Relaxed structures from a DFT study of the Σ3 (55-1)/(117)[1-10] asymmetric tilt grain boundary in CsCl-type IrAl

They can include metastable forms and reference structures, such as a clean host or a free molecule. Learned potentials proposed many of the starting structures, and made any amorphous part.

One form of the boundary (122 Al and 122 Ir atoms), relaxed in r2SCAN:
244
Lattice="8.4672 0 0.0006 -2.1168 15.1169 -0.0041 -0.0909 -1.4236 26.4704" pbc="T T T"
Ir -1.058 7.558 0
Ir 3.175 7.558 0
Al 1.053 9.036 0.192
Al 5.297 9.032 0.222
Ir -1.06 10.519 0.405
Ir 3.176 10.523 0.405
Al 1.055 12.003 0.614
Al 5.295 12.003 0.633
Ir -1.059 13.484 0.825
Ir 3.175 13.488 0.821
Al 5.295 14.968 1.048
Al 1.055 14.967 1.058
Ir 5.293 1.324 1.247
Ir 1.057 1.333 1.252
Al 3.177 2.804 1.477
Al 7.408 2.812 1.484
Ir 1.058 4.292 1.667
Ir 5.296 4.297 1.685
Al 3.181 5.763 1.886
Al 7.406 5.784 1.924
Ir 1.059 7.259 2.056
Ir 5.296 7.259 2.093
Al -1.061 8.754 2.339
Al 3.18 8.757 2.322
Ir 1.06 10.227 2.475
Ir 5.289 10.221 2.494
Al -1.06 11.684 2.744
Al 3.176 11.706 2.721
Ir 1.055 13.178 2.888
Ir 5.295 13.188 2.89
Al -1.058 14.658 3.159
Al 3.172 14.651 3.162
Ir 3.169 1.021 3.32
Ir 7.411 1.022 3.318
Al 1.057 2.535 3.598
Al 5.296 2.497 3.553
Ir 3.189 3.97 3.745
Ir 7.401 3.984 3.763
Al 1.069 5.443 3.984
Ir 3.22 6.954 4.107
Al 5.313 5.504 4.151
Ir 7.434 6.986 4.185
Al 1.063 8.464 4.378
Al 5.347 8.375 4.501
Ir -1.07 9.95 4.59
Ir 3.177 9.955 4.557
Al 1.053 11.434 4.832
Al 5.296 11.451 4.819
Ir -1.061 12.933 4.974
Ir 3.172 12.91 4.969
Ir 5.283 0.738 5.385
Ir 1.049 0.765 5.388
Al 1.052 14.355 5.366
Al 5.277 14.364 5.374
Al 3.15 2.078 5.848
Al 7.415 2.09 5.826
Ir 5.284 3.56 5.792
Ir 1.045 3.699 5.836
Al 3.181 5.21 6.003
Al 7.404 5.27 6.065
Ir 1.16 6.711 6.15
Al 3.274 8.011 6.397
Ir 1.048 9.652 6.599
Ir 5.209 9.712 6.618
Ir 7.244 7.71 6.984
Al -1.089 14.145 7.21
Al 3.141 14.133 7.208
Ir 5.213 5.637 7.515
Al 1.003 12.1 7.474
Al 5.228 12.136 7.476
Ir 3.203 3.542 7.84
Ir 7.342 3.522 7.842
Al -1.095 10.12 7.852
Al 3.116 10.19 7.924
Ir 1.038 1.428 8.163
Ir 5.265 1.397 8.177
Al 0.98 7.919 8.396
Al 5.202 7.975 8.434
Ir 1.02 14.411 8.593
Ir 5.26 14.421 8.595
Al 3.019 5.973 8.703
Al 7.435 5.932 8.77
Al 1.031 3.888 9.041
Ir -1.108 12.38 9.046
Ir 3.127 12.41 9.073
Al 5.265 3.815 9.23
Ir 1.01 10.355 9.477
Ir 5.238 10.37 9.486
Al 3.139 1.716 9.554
Al 7.383 1.711 9.562
Ir -1.109 8.315 9.895
Ir 3.115 8.301 9.895
Al 1.021 -0.282 10.031
Al 5.254 -0.284 10.045
Ir 1.02 6.217 10.302
Ir 5.237 6.245 10.321
Al 1.005 12.75 10.488
Al 5.249 12.759 10.491
Ir 3.122 4.154 10.702
Ir 7.384 4.155 10.716
Al -1.106 10.673 10.925
Al 3.122 10.67 10.934
Ir 1.019 2.089 11.107
Ir 5.255 2.075 11.131
Al 1.009 8.603 11.347
Al 5.237 8.608 11.345
Ir 3.134 0.013 11.546
Ir 7.368 0.011 11.553
Al 3.132 6.535 11.749
Al 7.359 6.532 11.744
Ir -1.105 13.065 11.992
Ir 3.13 13.062 11.999
Al 5.251 4.457 12.148
Al 1.02 4.454 12.159
Ir 1.009 10.988 12.407
Ir 5.244 10.99 12.409
Al 3.132 2.39 12.564
Al 7.373 2.387 12.574
Ir -1.108 8.915 12.827
Ir 3.126 8.922 12.848
Al 1.017 0.327 13.004
Al 5.25 0.316 13.02
Ir 1.014 6.846 13.244
Ir 5.247 6.841 13.226
Al 1.011 13.37 13.45
Al 5.245 13.359 13.466
Ir 3.135 4.764 13.622
Ir 7.369 4.771 13.643
Al -1.112 11.299 13.896
Al 3.129 11.296 13.906
Ir 1.018 2.697 14.061
Ir 5.252 2.698 14.063
Al 1.01 9.229 14.322
Al 5.242 9.233 14.311
Ir 3.131 0.624 14.471
Ir 7.367 0.621 14.478
Al -1.097 7.154 14.727
Al 3.13 7.152 14.721
Ir -1.107 13.675 14.917
Ir 3.127 13.674 14.924
Al 1.024 5.079 15.125
Al 5.252 5.083 15.123
Ir 1.006 11.611 15.339
Ir 5.242 11.598 15.363
Al 3.139 3.017 15.536
Al 7.367 3.014 15.545
Ir -1.122 9.532 15.754
Ir 3.14 9.533 15.769
Al 1.012 0.927 15.979
Al 5.256 0.936 15.982
Ir 1.025 7.442 16.149
Ir 5.241 7.469 16.168
Al 1.008 13.97 16.425
Al 5.24 13.968 16.439
Ir 3.146 5.385 16.575
Ir 7.37 5.372 16.576
Al -1.122 11.975 16.908
Al 3.122 11.971 16.916
Ir 1.024 3.317 16.984
Ir 5.251 3.331 16.993
Al 0.996 9.871 17.24
Ir 3.134 1.276 17.397
Ir 7.369 1.306 17.424
Al 5.231 9.798 17.429
Al -1.173 7.754 17.7
Al 3.242 7.714 17.767
Ir 1.001 -0.735 17.875
Ir 5.241 -0.724 17.878
Al 1.059 5.711 18.036
Al 5.281 5.768 18.074
Ir 0.997 12.289 18.293
Ir 5.223 12.258 18.307
Al 3.146 3.496 18.546
Al 7.357 3.566 18.618
Ir 3.058 10.144 18.63
Ir -1.081 10.164 18.628
Al 1.033 1.551 18.994
Al 5.259 1.586 18.996
Ir 1.048 8.049 18.955
Al 7.351 -0.459 19.26
Al 3.12 -0.446 19.262
Ir -0.983 5.977 19.486
Ir 1.052 3.975 19.853
Ir 5.213 4.034 19.871
Al 2.988 5.675 20.073
Ir 5.101 6.975 20.32
Al -1.142 8.417 20.405
Al 3.081 8.477 20.467
Ir 5.217 9.987 20.634
Al -1.154 11.596 20.645
Al 3.111 11.609 20.622
Ir 0.977 10.127 20.678
Al 0.984 -0.677 21.096
Al 5.21 -0.669 21.104
Ir 0.979 12.948 21.085
Ir 5.213 12.922 21.082
Ir 3.09 0.776 21.501
Ir 7.323 0.754 21.496
Al 5.208 2.252 21.638
Al 0.965 2.236 21.651
Ir 3.084 3.732 21.913
Ir 7.331 3.736 21.88
Al 0.914 5.311 21.969
Al 5.198 5.222 22.092
Ir -1.173 6.701 22.285
Al 0.948 8.182 22.319
Ir 3.041 6.732 22.363
Al 5.192 8.243 22.486
Ir -1.14 9.702 22.707
Ir 3.072 9.716 22.725
Al 0.965 11.189 22.917
Al 5.204 11.152 22.872
Ir -1.15 12.664 23.152
Ir 3.092 12.666 23.15
Al 3.089 -0.964 23.308
Al 7.319 -0.971 23.311
Ir 0.966 0.499 23.58
Ir 5.206 0.508 23.582
Al 3.085 1.98 23.749
Al 7.321 2.002 23.726
Ir 0.972 3.466 23.976
Ir 5.201 3.459 23.995
Al 3.081 4.929 24.148
Al 7.322 4.932 24.131
Ir 0.965 6.428 24.377
Ir 5.202 6.427 24.414
Al -1.144 7.902 24.546
Al 3.08 7.923 24.584
Ir 0.966 9.389 24.785
Ir 5.204 9.394 24.803
Al -1.147 10.875 24.986
Al 3.085 10.882 24.993
Ir 0.969 12.362 25.223
Ir 5.204 12.353 25.218
Al 0.967 -1.282 25.422
Al 5.206 -1.281 25.412
Ir 3.086 0.198 25.649
Ir 7.32 0.202 25.645
Al 0.966 1.684 25.837
Al 5.206 1.684 25.856
Ir 3.085 3.163 26.065
Ir 7.321 3.167 26.066
Al 0.964 4.654 26.248
Al 5.209 4.65 26.278

One form of the boundary (64 Al and 64 Ir atoms), relaxed in r2SCAN:
128
Lattice="4.2336 0 0 -2.1168 15.1169 -0.0005 0 0.7846 27.7959" pbc="T T T"
Ir 1.058 7.558 0
Al -1.058 9.059 0.218
Ir 1.058 10.545 0.402
Al -1.058 12.014 0.627
Ir 1.058 13.498 0.822
Al -1.058 14.949 1.079
Ir 3.175 1.306 1.277
Al 1.058 2.791 1.48
Ir 3.175 4.274 1.653
Al 1.058 5.778 1.87
Ir 3.175 7.271 2.063
Al 1.058 8.767 2.307
Ir -1.058 10.242 2.461
Al 1.058 11.738 2.733
Ir -1.058 13.177 2.914
Al 1.058 14.62 3.239
Ir 1.058 1.005 3.387
Al 3.175 2.456 3.591
Ir 1.058 3.993 3.698
Al 3.175 5.51 3.906
Ir 1.058 6.977 4.123
Al -1.058 8.523 4.46
Ir 1.058 10.026 4.52
Ir 1.058 12.814 5.096
Al -1.058 14.227 5.24
Al -1.058 11.26 5.541
Ir 3.175 0.655 5.574
Al 1.058 2.274 5.704
Ir 3.175 3.759 5.705
Ir 3.175 6.582 6.132
Al 1.058 5.081 6.242
Al 1.058 8.307 6.312
Ir 1.058 10.785 7.165
Al 3.175 2.256 7.58
Al 1.058 0.278 7.713
Ir -1.058 8.753 7.753
Al 1.058 13.233 7.86
Ir 1.058 6.697 8.155
Ir 3.175 4.607 8.494
Al -1.058 11.211 8.498
Ir 1.058 2.503 8.928
Al 1.058 9.115 9.101
Ir 3.175 0.428 9.238
Al 3.175 6.986 9.507
Ir -1.058 13.556 9.519
Al 1.058 4.897 9.884
Ir 1.058 11.521 10.051
Al 3.175 2.884 10.345
Ir -1.058 9.448 10.569
Al 1.058 0.789 10.72
Ir 1.058 7.334 11.016
Al 1.058 13.847 11.089
Ir 3.175 5.253 11.428
Al -1.058 11.823 11.495
Ir 1.058 3.187 11.86
Al 1.058 9.74 11.977
Ir 3.175 1.113 12.232
Al 3.175 7.648 12.432
Ir -1.058 14.169 12.599
Al 1.058 5.558 12.873
Ir 1.058 12.111 12.999
Al 3.175 3.488 13.306
Ir -1.058 10.041 13.459
Al 1.058 1.424 13.704
Ir 1.058 7.95 13.898
Al 1.058 14.477 14.092
Ir 3.175 5.86 14.337
Al -1.058 12.413 14.49
Ir 1.058 3.79 14.796
Al 1.058 10.343 14.923
Ir 3.175 1.731 15.197
Al -1.058 8.252 15.364
Ir -1.058 14.787 15.564
Al 1.058 6.16 15.818
Ir 1.058 12.714 15.936
Al 3.175 4.078 16.301
Ir -1.058 10.647 16.368
Al 1.058 2.053 16.707
Ir 1.058 8.566 16.78
Al 1.058 15.112 17.076
Ir 3.175 6.452 17.227
Al -1.058 13.017 17.45
Ir 1.058 4.38 17.745
Al 1.058 11.003 17.911
Ir 3.175 2.344 18.277
Al -1.058 8.915 18.289
Ir -1.058 15.472 18.557
Al 1.058 6.785 18.695
Ir 1.058 13.398 18.868
Al 3.175 4.69 19.298
Ir -1.058 11.294 19.302
Ir 1.058 9.203 19.641
Al 1.058 2.668 19.936
Ir 3.175 7.148 20.043
Al 1.058 15.623 20.083
Al -1.058 13.645 20.216
Ir 1.058 5.116 20.631
Al 1.058 7.594 21.484
Al 1.058 10.82 21.554
Ir -1.058 9.319 21.663
Ir -1.058 12.142 22.091
Al 1.058 13.627 22.092
Ir -1.058 15.245 22.222
Al 3.175 4.64 22.255
Al 3.175 1.673 22.556
Ir 1.058 3.086 22.7
Ir 1.058 5.875 23.276
Al 3.175 7.377 23.336
Ir 1.058 8.924 23.673
Al -1.058 10.39 23.89
Ir 1.058 11.908 24.098
Al -1.058 13.445 24.205
Ir 1.058 14.896 24.409
Al 1.058 1.281 24.557
Ir 3.175 2.723 24.882
Al 1.058 4.163 25.063
Ir 3.175 5.659 25.335
Al 1.058 7.133 25.489
Ir -1.058 8.63 25.733
Al 1.058 10.122 25.926
Ir -1.058 11.627 26.143
Al 1.058 13.109 26.316
Ir -1.058 14.595 26.519
Al 3.175 0.952 26.717
Ir 1.058 2.402 26.974
Al 3.175 3.886 27.169
Ir 1.058 5.356 27.394
Al 3.175 6.842 27.578

One form of the boundary (120 Al and 120 Ir atoms), relaxed in r2SCAN:
240
Lattice="8.4672 0 0.0019 -2.1168 15.1169 -0.0008 -4.1547 -4.3058 26.052" pbc="T T T"
Ir 1.045 7.556 0.004
Al -1.06 9.037 0.216
Al 3.178 9.05 0.217
Ir 1.058 10.515 0.422
Ir 5.292 10.525 0.421
Al 3.174 12.011 0.641
Al -1.056 11.996 0.65
Ir 5.286 13.481 0.845
Ir 1.066 13.491 0.856
Al 1.06 -0.167 1.045
Al 5.292 -0.158 1.057
Ir 3.176 1.323 1.244
Ir 7.411 1.337 1.218
Al 5.292 2.811 1.447
Al 1.059 2.825 1.467
Ir 3.182 4.287 1.655
Ir 7.403 4.298 1.654
Al 1.054 5.776 1.893
Al 5.29 5.781 1.885
Ir -1.067 7.262 2.097
Ir 3.175 7.26 2.051
Al 1.053 8.722 2.339
Al 5.294 8.74 2.324
Ir -1.063 10.217 2.495
Ir 3.182 10.222 2.488
Al 1.06 11.7 2.717
Al 5.294 11.732 2.774
Ir -1.046 13.174 2.924
Ir 3.169 13.176 2.932
Al 7.407 -0.47 3.164
Al 3.181 -0.428 3.306
Ir 1.067 1.018 3.278
Ir 5.286 1.044 3.302
Al 3.179 2.433 3.609
Al 7.414 2.517 3.566
Ir 1.06 3.988 3.713
Ir 5.294 4.001 3.729
Al 3.148 5.484 3.941
Al -1.048 5.514 3.989
Ir 1.022 6.959 4.17
Ir 5.307 6.952 4.159
Al 3.174 8.446 4.459
Ir 1.059 9.943 4.546
Al -1.053 8.442 4.596
Ir 5.299 9.951 4.558
Al -1.075 11.289 5.016
Al 3.2 11.257 5.045
Ir 1.071 12.756 4.971
Ir 5.296 12.921 5.015
Al 1.082 -0.693 5.192
Al 5.274 -0.665 5.194
Ir -1.054 0.809 5.396
Al 1.152 2.089 5.591
Al 5.267 2.215 5.698
Ir 3.144 3.697 5.763
Ir -1.029 3.814 5.792
Al 5.222 5.033 6.198
Ir 3.153 6.562 6.156
Al 5.225 8.24 6.394
Al 1.172 8.279 6.39
Ir 3.188 -0.299 6.714
Al -0.864 6.256 6.674
Ir -0.996 12.75 7.016
Ir 3.163 12.758 7.014
Al 1.13 4.326 7.103
Ir 5.335 10.663 7.338
Ir 1.087 10.66 7.354
Al -1.024 2.07 7.6
Al 3.211 2.056 7.599
Ir -1.022 8.559 7.721
Al 0.988 0.065 7.896
Al 5.421 0.071 7.887
Ir 3.208 8.598 7.924
Ir 5.313 6.513 8.211
Ir 1.165 6.557 8.235
Al -3.146 13.115 8.221
Al 1.087 13.04 8.419
Ir -1.01 4.457 8.628
Ir 3.236 4.454 8.611
Al -1.03 10.951 8.739
Al 3.223 10.97 8.749
Ir 1.088 2.386 9.049
Ir 5.343 2.369 9.045
Al 1.071 8.966 9.227
Al 5.354 8.95 9.205
Ir -1.016 0.313 9.47
Ir 3.206 0.35 9.495
Al -1.017 6.858 9.599
Al 3.245 6.832 9.665
Ir -1.037 13.383 9.891
Ir 3.226 13.386 9.888
Al 1.11 4.769 10.041
Al 5.342 4.758 10.03
Ir -3.13 11.323 10.289
Ir 1.092 11.314 10.312
Al -1.021 2.713 10.499
Al 3.221 2.733 10.474
Ir -1.018 9.244 10.726
Ir 3.217 9.255 10.741
Al 1.099 0.642 10.917
Al 5.329 0.657 10.899
Ir 1.093 7.167 11.139
Ir 5.349 7.17 11.141
Al -1.019 -1.43 11.337
Al 3.213 -1.424 11.326
Ir -1.016 5.096 11.553
Ir 3.223 5.097 11.564
Al -1.022 11.622 11.748
Al 3.221 11.622 11.742
Ir 1.105 3.032 11.992
Ir 5.33 3.033 11.995
Al 1.104 9.545 12.182
Al -3.137 9.555 12.169
Ir -1.02 0.957 12.411
Ir 3.219 0.957 12.399
Al -1.013 7.474 12.596
Al 3.219 7.476 12.596
Ir 1.1 -1.118 12.822
Ir 5.334 -1.116 12.816
Al -3.133 5.405 13.026
Al 1.101 5.405 13.026
Ir -3.132 11.927 13.237
Ir 1.102 11.929 13.231
Al -1.017 3.334 13.457
Al 3.215 3.337 13.456
Ir 3.221 9.853 13.642
Ir -1.018 9.854 13.653
Al 1.097 1.266 13.871
Al 5.338 1.256 13.884
Ir -3.129 7.778 14.058
Ir 1.096 7.778 14.061
Al -1.02 -0.811 14.311
Al 3.224 -0.812 14.304
Ir -1.021 5.714 14.488
Ir 3.217 5.714 14.5
Al -1.011 12.235 14.727
Al 3.22 12.24 14.716
Ir -3.147 3.641 14.912
Ir 1.108 3.644 14.914
Al 1.103 10.169 15.136
Al -3.128 10.154 15.153
Ir -1.016 1.556 15.312
Ir 3.22 1.566 15.327
Al -1.02 8.077 15.578
Al 3.223 8.097 15.554
Ir 1.11 -0.503 15.741
Ir 5.332 -0.512 15.764
Al 1.092 6.042 16.011
Al -3.14 6.053 16.023
Ir -1.025 -2.576 16.165
Ir 3.238 -2.572 16.162
Al -1.044 3.978 16.388
Al 3.219 3.952 16.454
Ir -1.004 10.461 16.557
Ir 3.218 10.497 16.583
Al 1.13 1.844 16.826
Al -3.152 1.86 16.848
Ir -3.142 8.442 17.008
Ir 1.114 8.424 17.003
Al -1.021 -0.159 17.304
Al 3.232 -0.14 17.314
Ir -1.035 6.356 17.442
Ir 3.212 6.354 17.425
Al 1.114 -2.229 17.634
Al 5.348 -2.305 17.832
Ir -3.111 4.298 17.842
Ir 1.037 4.254 17.818
Ir -1.006 2.213 18.128
Al -3.22 10.74 18.165
Al 1.214 10.745 18.157
Ir 3.224 2.252 18.332
Al 3.225 8.74 18.452
Al -1.009 8.755 18.454
Ir -3.133 0.148 18.715
Ir 1.115 0.15 18.698
Ir -0.962 -1.947 19.039
Ir 3.198 -1.939 19.037
Al 1.071 6.485 18.95
Ir -0.987 11.109 19.339
Al 3.065 4.554 19.379
Al 1.03 2.532 19.663
Al -3.023 2.571 19.659
Ir -0.951 4.249 19.897
Al -3.021 5.777 19.855
Ir 3.231 6.996 20.26
Ir -0.942 7.114 20.29
Al -3.065 8.595 20.355
Al 1.05 8.721 20.462
Ir 3.256 10.001 20.657
Al -3.073 11.475 20.859
Al 1.119 11.504 20.861
Ir -3.095 -2.11 21.038
Al 3.277 -0.479 21.037
Al -0.998 -0.447 21.008
Ir 1.13 -1.945 21.082
Ir -3.098 0.86 21.495
Ir 1.143 0.868 21.507
Al 3.254 2.369 21.456
Al -0.973 2.365 21.594
Ir -3.105 3.859 21.894
Ir 1.18 3.852 21.883
Al -0.946 5.327 22.111
Al 3.25 5.296 22.064
Ir -3.092 6.81 22.324
Ir 1.142 6.823 22.339
Al -0.977 8.377 22.444
Al -5.212 8.294 22.487
Al -0.98 11.239 22.747
Ir -3.085 9.767 22.751
Ir 1.134 9.792 22.774
Al -5.205 11.281 22.889
Ir -0.968 -2.365 23.121
Ir 3.248 -2.364 23.129
Al -3.093 -0.922 23.279
Al 1.142 -0.889 23.336
Ir -0.981 0.589 23.565
Ir 3.265 0.594 23.558
Al -3.092 2.071 23.729
Al 1.148 2.088 23.714
Ir 3.268 3.549 23.956
Ir -0.973 3.55 24.002
Al -3.089 5.03 24.168
Al 1.147 5.035 24.16
Ir -5.201 6.513 24.399
Ir -0.981 6.524 24.398
Al -3.09 7.999 24.606
Al 1.142 7.986 24.586
Ir -5.209 9.474 24.835
Ir -0.974 9.488 24.809
Al -3.091 10.969 24.996
Al 1.141 10.977 25.007
Ir -3.084 -2.67 25.208
Ir 1.136 -2.68 25.197
Al -0.973 -1.2 25.412
Al 3.258 -1.186 25.403
Ir -3.091 0.286 25.632
Ir 1.143 0.296 25.631
Al -0.976 1.76 25.836
Al 3.262 1.774 25.836
Ir 1.157 3.254 26.049

One form of the boundary (62 Al and 62 Ir atoms), relaxed in r2SCAN:
124
Lattice="4.2336 0 0 -2.1168 15.1169 -0.0004 0 -1.7358 26.7587" pbc="T T T"
Ir 2.117 0 0
Al 0 1.487 0.184
Ir 2.117 2.975 0.367
Al 0 4.487 0.584
Ir 2.117 5.939 0.805
Al 0 7.404 1.064
Ir 2.117 8.87 1.271
Al 0 10.341 1.509
Ir 2.117 11.835 1.698
Al 0 13.328 1.97
Ir 2.117 14.815 2.091
Al 2.117 1.207 2.321
Ir 0 2.724 2.41
Al 2.117 4.165 2.716
Ir 0 5.619 2.878
Al 2.117 7.074 3.178
Ir 0 8.548 3.346
Al 2.117 10 3.599
Ir 0 11.485 3.8
Al 2.117 12.906 3.991
Al 0 1.113 4.207
Ir 0 14.543 4.274
Ir 2.117 2.446 4.56
Al 0 3.902 4.892
Ir 2.117 5.345 4.975
Al 0 6.736 5.403
Ir 2.117 8.243 5.428
Ir 2.117 11.069 5.848
Al 0 9.516 5.974
Al 2.117 14.606 5.984
Al 0 12.664 6.102
Ir 0 1.977 6.6
Ir 2.117 -0.045 7.22
Al 2.117 6.456 7.261
Al 0 4.431 7.586
Ir 2.117 13.012 7.737
Al 2.117 2.464 7.891
Ir 0 11.001 7.972
Ir 2.117 8.829 8.275
Al 0 0.32 8.623
Ir 0 6.726 8.685
Ir 2.117 4.694 9.138
Al 0 13.34 9.069
Al 2.117 11.138 9.393
Ir 0 2.684 9.573
Al 0 9.118 9.668
Ir 2.117 0.63 10.053
Al 2.117 7.119 10.14
Ir 2.117 13.642 10.525
Al 0 5.073 10.589
Ir 0 11.533 10.906
Al 2.117 2.999 11.03
Ir 2.117 9.46 11.285
Al 0 0.923 11.487
Ir 0 7.421 11.681
Al 0 13.944 11.926
Ir 2.117 5.367 12.109
Al 2.117 11.84 12.341
Ir 0 3.303 12.519
Al 0 9.761 12.751
Ir 2.117 1.23 12.95
Al 2.117 7.707 13.173
Ir 0 -0.868 13.379
Al 0 5.673 13.585
Ir 0 12.151 13.809
Al 2.117 3.619 14.008
Ir 2.117 10.077 14.24
Al 0 1.541 14.418
Ir 0 8.014 14.65
Al 2.117 -0.563 14.832
Ir 2.117 5.959 15.078
Al 2.117 12.457 15.271
Ir 0 3.92 15.474
Al 0 10.381 15.729
Ir 2.117 1.848 15.852
Ir 0 -0.262 16.234
Al 2.117 8.308 16.17
Al 0 6.261 16.619
Ir 0 12.75 16.706
Al 2.117 4.262 17.091
Ir 2.117 10.697 17.186
Al 0 2.243 17.365
Ir 0 8.687 17.621
Al 2.117 0.041 17.69
Ir 2.117 6.655 18.074
Al 2.117 13.06 18.136
Ir 0 4.551 18.484
Ir 2.117 2.38 18.786
Al 0 10.916 18.868
Ir 0 0.369 19.021
Al 2.117 8.949 19.172
Al 0 6.925 19.497
Ir 0 13.426 19.539
Ir 2.117 11.404 20.158
Al 2.117 0.716 20.657
Al 0 -1.225 20.774
Al 2.117 3.865 20.785
Ir 0 2.311 20.911
Ir 0 5.137 21.331
Al 2.117 6.644 21.356
Ir 0 8.035 21.784
Al 2.117 9.479 21.867
Ir 0 10.935 22.198
Ir 2.117 -1.163 22.485
Al 2.117 12.268 22.552
Al 0 0.474 22.768
Ir 2.117 1.896 22.958
Al 0 3.38 23.16
Ir 2.117 4.833 23.413
Al 0 6.307 23.581
Ir 2.117 7.761 23.88
Al 0 9.216 24.043
Ir 2.117 10.656 24.348
Al 0 12.173 24.438
Ir 0 -1.435 24.668
Al 2.117 0.053 24.789
Ir 0 1.546 25.06
Al 2.117 3.039 25.25
Ir 0 4.51 25.488
Al 2.117 5.976 25.695
Ir 0 7.441 25.954
Al 2.117 8.893 26.175
Ir 0 10.406 26.391
Al 2.117 11.893 26.574

One form of the boundary (61 Al and 61 Ir atoms), relaxed in r2SCAN:
122
Lattice="4.2336 0 0 -2.1168 15.1169 -0.0003 2.1168 -3.4814 26.6702" pbc="T T T"
Ir 1.058 7.558 0
Al -1.058 9.025 0.203
Ir 1.058 10.51 0.398
Al -1.058 11.984 0.619
Ir 1.058 13.476 0.816
Al -1.058 14.968 1.039
Ir 3.175 1.338 1.248
Al 1.058 2.824 1.486
Ir 3.175 4.308 1.685
Al 1.058 5.786 1.917
Ir 3.175 7.258 2.083
Al 1.058 8.75 2.341
Ir -1.058 10.204 2.482
Al 1.058 11.669 2.725
Ir -1.058 13.18 2.87
Al 1.058 14.653 3.126
Ir 1.058 1.026 3.304
Al 3.175 2.543 3.576
Ir 1.058 3.996 3.762
Al 3.175 5.497 4.12
Ir 1.058 6.984 4.167
Al 3.175 8.346 4.533
Ir 1.058 9.93 4.582
Al -1.058 11.438 4.773
Ir 1.058 12.924 4.939
Ir 3.175 0.741 5.343
Al -1.058 14.361 5.356
Al 1.058 2.096 5.737
Ir 3.175 3.645 5.838
Al 1.058 5.298 6.04
Ir 3.175 9.745 6.56
Ir 1.058 7.745 6.819
Al 1.058 14.16 7.159
Al -1.058 12.141 7.396
Ir 1.058 3.511 7.748
Al 1.058 10.155 7.795
Ir 3.175 1.457 8.081
Al 3.175 7.821 8.202
Ir 1.058 -0.675 8.521
Al 1.058 5.95 8.622
Al 3.175 3.952 8.963
Ir 1.058 12.412 8.971
Ir 3.175 10.367 9.374
Al 1.058 1.733 9.49
Ir 1.058 8.311 9.759
Al 3.175 -0.256 9.955
Ir 3.175 6.233 10.18
Al -1.058 12.753 10.392
Ir 1.058 4.172 10.595
Al 1.058 10.661 10.812
Ir 3.175 2.113 11.015
Al 3.175 8.6 11.21
Ir 1.058 0.03 11.463
Al 1.058 6.54 11.632
Ir 1.058 13.07 11.884
Al 3.175 4.477 12.042
Ir 3.175 10.986 12.291
Al 1.058 2.417 12.466
Ir 1.058 8.911 12.712
Al 3.175 0.348 12.904
Ir 3.175 6.853 13.142
Al 1.058 -1.741 13.335
Ir 1.058 4.783 13.528
Al 1.058 11.287 13.766
Ir 3.175 2.724 13.958
Al 3.175 9.218 14.204
Ir 1.058 0.649 14.379
Al 1.058 7.158 14.628
Ir 3.175 -1.435 14.786
Al 3.175 5.095 15.038
Ir 3.175 11.605 15.207
Al 1.058 3.035 15.46
Ir 1.058 9.522 15.655
Al 3.175 0.974 15.858
Ir 3.175 7.463 16.075
Al 5.292 -1.118 16.278
Ir 1.058 5.402 16.49
Al 1.058 11.891 16.716
Ir 3.175 3.324 16.911
Al 3.175 9.902 17.18
Ir 1.058 1.268 17.296
Ir 3.175 -0.777 17.699
Al 1.058 7.683 17.707
Al 3.175 5.685 18.048
Ir 3.175 12.31 18.149
Al 1.058 3.814 18.468
Ir 1.058 10.178 18.589
Al 3.175 1.48 18.875
Ir 3.175 8.124 18.922
Al 5.292 -0.506 19.274
Al 3.175 -2.525 19.511
Ir 3.175 3.89 19.851
Ir 1.058 1.89 20.11
Al 3.175 6.337 20.63
Ir 1.058 7.99 20.833
Al 3.175 9.539 20.933
Al 5.292 -2.726 21.314
Ir 1.058 10.895 21.327
Ir 3.175 -1.289 21.731
Al 5.292 0.197 21.897
Ir 3.175 1.705 22.088
Al 1.058 3.289 22.137
Ir 3.175 4.651 22.503
Al 1.058 6.138 22.55
Ir 3.175 7.639 22.908
Al 1.058 9.092 23.094
Ir 3.175 10.609 23.366
Al 3.175 -3.018 23.545
Ir 5.292 -1.545 23.8
Al 3.175 -0.034 23.945
Ir 5.292 1.431 24.188
Al 3.175 2.885 24.329
Ir 1.058 4.377 24.587
Al 3.175 5.849 24.753
Ir 1.058 7.327 24.985
Al 3.175 8.811 25.184
Ir 1.058 10.297 25.423
Al 5.292 -3.333 25.631
Ir 3.175 -1.841 25.854
Al 5.292 -0.349 26.051
Ir 3.175 1.125 26.272
Al 5.292 2.611 26.468
